Relaxed structures: P63/mmc PtSn(10-10) on P-6m2 TaN(10-11)

2 cells of PtSn(10-10) on 4 of TaN(10-11), with [1-210] along [11-2-3]; the film is strained by +0.3% and −0.6% in the plane and +0.4% along its normal. The learned potential PET-MAD placed the film on the substrate, for up to three pairs of terminations. DFT then relaxed up to 6 Å on each side of the interface, with the rest of the substrate held and the rest of the film rigid, and the same atoms of each slab alone.

The interface (28 N, 16 Pt, 16 Sn and 28 Ta atoms), relaxed in r2SCAN+rVV10:
88
Lattice="-1.4652 3.8392 0 -10.2568 -3.8392 0 0 0 40.32" pbc="T T F"
N -10.257 -0.853 6.91
N -7.327 -0.853 6.91
N -4.396 -0.853 6.91
N -2.931 2.987 6.91
Ta -8.787 -2.346 7.156
Ta -7.321 1.493 7.156
Ta -4.391 1.493 7.156
Ta -1.46 1.493 7.156
N -10.256 -2.926 8.735
N -8.791 0.914 8.735
N -5.861 0.914 8.735
N -2.93 0.914 8.735
Ta -10.255 -0.731 9.034
Ta -7.325 -0.731 9.034
Ta -4.394 -0.731 9.034
Ta -2.929 3.108 9.034
N -8.791 -1.25 10.655
N -5.861 -1.25 10.655
N -4.396 2.589 10.655
N -1.465 2.589 10.655
Ta -10.256 -2.877 10.941
Ta -8.791 0.962 10.941
Ta -5.86 0.962 10.941
Ta -2.93 0.962 10.941
N -10.257 0.446 12.525
N -7.326 0.446 12.525
N -4.396 0.446 12.525
N -1.465 0.446 12.525
Ta -8.792 -1.194 12.843
Ta -5.861 -1.194 12.843
Ta -4.396 2.646 12.843
Ta -1.465 2.646 12.843
N -10.257 -1.712 14.425
N -7.327 -1.712 14.431
N -5.864 2.128 14.434
N -2.933 2.128 14.426
Ta -10.257 0.485 14.743
Ta -7.327 0.485 14.75
Ta -1.468 0.486 14.742
Ta -4.399 0.485 14.751
N -8.794 -0.029 16.346
N -2.934 -0.018 16.341
N -1.465 3.821 16.33
N -5.868 -0.018 16.351
Ta -10.254 -1.672 16.651
Ta -7.329 -1.676 16.662
Ta -5.871 2.167 16.669
Ta -2.931 2.172 16.654
N -8.802 -2.176 18.122
N -5.879 -2.151 18.137
N -4.388 1.679 18.14
N -1.463 1.705 18.108
Ta -11.697 0.001 18.585
Ta -8.792 0.006 18.605
Ta -5.894 0.021 18.612
Ta -2.94 0.01 18.579
Pt -4.494 -0.617 20.729
Sn -7.917 -1.794 20.798
Pt -1.332 0.517 20.761
Pt -10.406 -0.566 20.96
Sn -3.662 1.883 21.259
Pt -7.093 0.662 21.597
Sn -10.263 -2.697 22.947
Sn -5.425 -0.916 23.119
Sn -8.515 0.091 23.977
Sn -3.402 1.993 24.167
Pt -9.073 -2.311 25.298
Pt -3.973 -0.408 25.341
Pt -1.379 0.553 25.285
Pt -6.547 -1.383 25.442
Sn -11.112 -0.888 26.529
Sn -5.984 1.032 26.529
Sn -7.815 -1.848 27.709
Sn -2.686 0.072 27.709
Pt -9.829 -0.411 28.895
Pt -7.267 0.551 28.893
Pt -4.701 1.509 28.895
Pt -2.138 2.471 28.893
Sn -10.379 -2.809 30.088
Sn -5.251 -0.889 30.088
Sn -8.546 0.07 31.266
Sn -3.418 1.99 31.266
Pt -9.079 -2.325 32.415
Pt -6.551 -1.377 32.414
Pt -3.95 -0.405 32.415
Pt -1.423 0.543 32.414
Sn -11.111 -0.889 33.487
Sn -5.982 1.03 33.487

The strained slab of P63/mmc PtSn(10-10) alone (16 Pt and 16 Sn atoms), relaxed in r2SCAN+rVV10:
32
Lattice="-1.4652 3.8392 0 -10.2568 -3.8392 0 0 0 25.92" pbc="T T F"
Sn -7.847 -1.899 6.614
Sn -2.719 0.021 6.614
Pt -9.865 -0.459 7.714
Pt -7.295 0.499 7.714
Pt -4.736 1.461 7.714
Pt -2.167 2.419 7.714
Sn -10.411 -2.859 8.768
Sn -5.283 -0.94 8.768
Sn -8.58 0.02 10.019
Sn -3.452 1.94 10.019
Pt -9.136 -2.381 11.173
Pt -6.558 -1.417 11.173
Pt -4.008 -0.462 11.173
Pt -1.43 0.502 11.173
Sn -11.144 -0.939 12.369
Sn -6.016 0.98 12.369
Sn -7.847 -1.899 13.549
Sn -2.718 0.02 13.549
Pt -9.861 -0.462 14.735
Pt -7.299 0.5 14.733
Pt -4.733 1.457 14.735
Pt -2.17 2.419 14.733
Sn -10.411 -2.86 15.928
Sn -5.283 -0.941 15.928
Sn -8.578 0.019 17.106
Sn -3.45 1.939 17.106
Pt -9.111 -2.376 18.256
Pt -6.583 -1.428 18.255
Pt -3.982 -0.457 18.256
Pt -1.455 0.492 18.255
Sn -11.143 -0.941 19.328
Sn -6.014 0.979 19.328
